Relaxed structures: P4/nmm HfSiS(001) on Fm-3m CsH(100)

8 cells of HfSiS(001) on 5 of CsH(100), with [1-10] along [01-3]; the film is strained by +0.4% and +0.4% in the plane and −0.1% along its normal. The learned potential PET-MAD placed the film on the substrate, for up to three pairs of terminations. DFT then relaxed up to 6 Å on each side of the interface, with the rest of the substrate held and the rest of the film rigid, and the same atoms of each slab alone.

The interface (30 Cs, 30 H, 32 Hf, 32 S and 32 Si atoms), relaxed in r2SCAN+rVV10:
156
Lattice="4.4652 8.9303 0 -8.9303 4.4652 0 0 0 48" pbc="T T F"
Cs -2.233 2.231 7.201
Cs -6.698 6.696 7.201
Cs -2.233 6.696 7.201
Cs 2.232 6.696 7.201
Cs -2.233 11.161 7.201
H -4.47 4.459 7.266
H -0.005 4.459 7.266
H -4.47 8.924 7.266
H -0.005 8.924 7.266
H 4.46 8.924 7.266
H -2.241 2.231 10.342
H -6.706 6.696 10.342
H -2.241 6.696 10.342
H 2.224 6.696 10.342
H -2.241 11.161 10.342
Cs -8.919 4.474 10.356
Cs -4.454 4.474 10.356
Cs 0.012 4.474 10.356
Cs -4.454 8.939 10.356
Cs 0.012 8.939 10.356
H 0 0 13.521
Cs -2.233 2.233 13.521
H -4.465 4.465 13.521
H 0 4.465 13.521
Cs -6.698 6.698 13.521
Cs -2.233 6.698 13.521
Cs 2.233 6.698 13.521
H -4.465 8.93 13.521
H 0 8.93 13.521
Cs -2.233 11.163 13.521
Cs 0 0 16.679
H -2.233 2.233 16.679
Cs -4.465 4.465 16.679
Cs 0 4.465 16.679
H -6.698 6.698 16.679
H -2.233 6.698 16.679
H 2.233 6.698 16.679
Cs -4.465 8.93 16.679
Cs 0 8.93 16.679
H -2.233 11.163 16.679
H 4.446 8.938 19.822
Cs -2.254 2.252 19.878
H -4.489 4.471 19.888
H -0.015 4.467 19.888
Cs -6.706 6.709 19.877
Cs -2.251 6.704 19.859
Cs 2.209 6.7 19.876
H -4.484 8.944 19.886
H -0.012 8.94 19.886
Cs -2.247 11.166 19.874
H -2.259 2.216 22.939
H -6.739 6.709 22.937
H -2.25 6.704 22.86
H 2.236 6.695 22.94
H -2.246 11.192 22.938
Cs 4.445 8.934 23.013
Cs -4.456 4.46 23.224
Cs -0.008 4.495 23.22
Cs -4.496 8.91 23.211
Cs -0.046 8.947 23.206
S -1.161 3.351 26.59
S 2.184 4.457 26.575
S -5.621 5.568 26.591
S -2.283 6.689 26.584
S 1.057 7.81 26.59
S 4.415 8.922 26.605
S -3.403 10.029 26.591
S -0.048 11.155 26.575
Hf 1.071 2.229 27.603
Hf -3.393 4.459 27.618
Hf -0.052 5.578 27.617
Hf 3.295 6.685 27.603
Hf -4.513 7.801 27.617
Hf -1.171 8.92 27.616
Hf 2.179 10.043 27.604
Hf -2.278 12.267 27.602
Si -0.606 1.667 29.726
Si -2.839 2.781 29.729
Si -5.074 3.897 29.729
Si 0.51 3.898 29.729
Si -7.305 5.014 29.726
Si -1.722 5.016 29.732
Si -3.956 6.13 29.732
Si 1.625 6.132 29.729
Si -6.191 7.247 29.729
Si -0.608 7.248 29.732
Si -2.841 8.364 29.732
Si 2.74 8.364 29.726
Si -5.074 9.481 29.729
Si 0.509 9.481 29.729
Si -1.725 10.598 29.728
Si -3.957 11.712 29.726
Hf -1.166 3.341 31.889
Hf 2.183 4.457 31.889
Hf -5.631 5.573 31.889
Hf -2.282 6.689 31.889
Hf 1.067 7.806 31.889
Hf 4.416 8.922 31.889
Hf -3.398 10.038 31.889
Hf -0.049 11.155 31.889
S 1.067 2.224 32.775
S -3.398 4.456 32.775
S -0.049 5.573 32.775
S 3.3 6.689 32.775
S -4.514 7.805 32.775
S -1.165 8.921 32.775
S 2.184 10.038 32.775
S -2.282 12.27 32.775
S -1.166 3.341 34.706
S 2.183 4.457 34.706
S -5.631 5.573 34.706
S -2.282 6.689 34.706
S 1.067 7.806 34.706
S 4.416 8.922 34.706
S -3.398 10.038 34.706
S -0.05 11.155 34.706
Hf 1.067 2.223 35.593
Hf -3.399 4.456 35.593
Hf -0.05 5.572 35.593
Hf 3.299 6.688 35.593
Hf -4.515 7.805 35.593
Hf -1.166 8.921 35.593
Hf 2.183 10.037 35.593
Hf -2.282 12.27 35.593
Si -0.61 1.668 37.716
Si -2.843 2.782 37.715
Si -5.075 3.901 37.716
Si 0.506 3.899 37.715
Si -7.308 5.015 37.715
Si -1.727 5.017 37.716
Si -3.959 6.131 37.715
Si 1.622 6.133 37.716
Si -6.192 7.249 37.716
Si -0.61 7.247 37.715
Si -2.843 8.366 37.716
Si 2.739 8.364 37.715
Si -5.076 9.48 37.715
Si 0.506 9.482 37.716
Si -1.727 10.596 37.715
Si -3.959 11.714 37.716
Hf -1.166 3.342 39.83
Hf 2.183 4.459 39.83
Hf -5.632 5.575 39.83
Hf -2.283 6.691 39.83
Hf 1.066 7.807 39.83
Hf 4.415 8.924 39.83
Hf -3.399 10.04 39.83
Hf -0.05 11.156 39.83
S 1.066 2.226 40.802
S -3.399 4.458 40.802
S -0.05 5.575 40.802
S 3.299 6.691 40.802
S -4.516 7.807 40.802
S -1.167 8.924 40.802
S 2.182 10.04 40.802
S -2.283 12.272 40.802

The strained slab of P4/nmm HfSiS(001) alone (32 Hf, 32 S and 32 Si atoms), relaxed in r2SCAN+rVV10:
96
Lattice="4.4652 8.9303 0 -8.9303 4.4652 0 0 0 28" pbc="T T F"
S -1.165 3.338 6.863
S 2.184 4.454 6.863
S -5.631 5.571 6.863
S -2.282 6.687 6.863
S 1.067 7.803 6.863
S 4.416 8.919 6.863
S -3.398 10.036 6.863
S -0.049 11.152 6.863
Hf 1.067 2.222 7.86
Hf -3.398 4.454 7.86
Hf -0.049 5.571 7.86
Hf 3.3 6.687 7.86
Hf -4.514 7.803 7.86
Hf -1.165 8.919 7.86
Hf 2.183 10.036 7.86
Hf -2.282 12.268 7.86
Si -0.607 1.664 9.987
Si -2.84 2.78 9.987
Si -5.072 3.896 9.987
Si 0.509 3.896 9.987
Si -7.305 5.012 9.987
Si -1.724 5.013 9.987
Si -3.956 6.129 9.987
Si 1.625 6.129 9.987
Si -6.189 7.245 9.987
Si -0.607 7.245 9.987
Si -2.84 8.361 9.987
Si 2.742 8.361 9.987
Si -5.072 9.478 9.987
Si 0.509 9.478 9.987
Si -1.724 10.594 9.987
Si -3.956 11.71 9.987
Hf -1.165 3.338 12.149
Hf 2.183 4.454 12.149
Hf -5.631 5.571 12.149
Hf -2.282 6.687 12.149
Hf 1.067 7.803 12.149
Hf 4.416 8.919 12.149
Hf -3.398 10.036 12.149
Hf -0.049 11.152 12.149
S 1.068 2.221 13.035
S -3.398 4.454 13.035
S -0.049 5.57 13.035
S 3.3 6.686 13.035
S -4.514 7.803 13.035
S -1.165 8.919 13.035
S 2.184 10.035 13.035
S -2.281 12.268 13.035
S -1.166 3.338 14.965
S 2.183 4.454 14.965
S -5.631 5.571 14.965
S -2.282 6.687 14.965
S 1.067 7.803 14.965
S 4.416 8.919 14.965
S -3.398 10.036 14.965
S -0.049 11.152 14.965
Hf 1.067 2.221 15.852
Hf -3.398 4.453 15.852
Hf -0.049 5.569 15.852
Hf 3.299 6.686 15.852
Hf -4.515 7.802 15.852
Hf -1.166 8.918 15.852
Hf 2.183 10.035 15.852
Hf -2.282 12.267 15.852
Si -0.61 1.665 17.975
Si -2.843 2.78 17.974
Si -5.075 3.898 17.975
Si 0.506 3.896 17.974
Si -7.308 5.012 17.974
Si -1.726 5.014 17.975
Si -3.959 6.129 17.974
Si 1.623 6.13 17.975
Si -6.192 7.247 17.975
Si -0.61 7.245 17.974
Si -2.843 8.363 17.975
Si 2.739 8.361 17.974
Si -5.075 9.477 17.974
Si 0.506 9.479 17.975
Si -1.726 10.594 17.974
Si -3.959 11.712 17.975
Hf -1.166 3.34 20.089
Hf 2.183 4.456 20.089
Hf -5.631 5.572 20.089
Hf -2.282 6.689 20.089
Hf 1.067 7.805 20.089
Hf 4.415 8.921 20.089
Hf -3.399 10.037 20.089
Hf -0.05 11.154 20.089
S 1.066 2.223 21.062
S -3.399 4.456 21.062
S -0.05 5.572 21.062
S 3.299 6.688 21.062
S -4.515 7.805 21.062
S -1.166 8.921 21.062
S 2.183 10.037 21.062
S -2.283 12.27 21.062
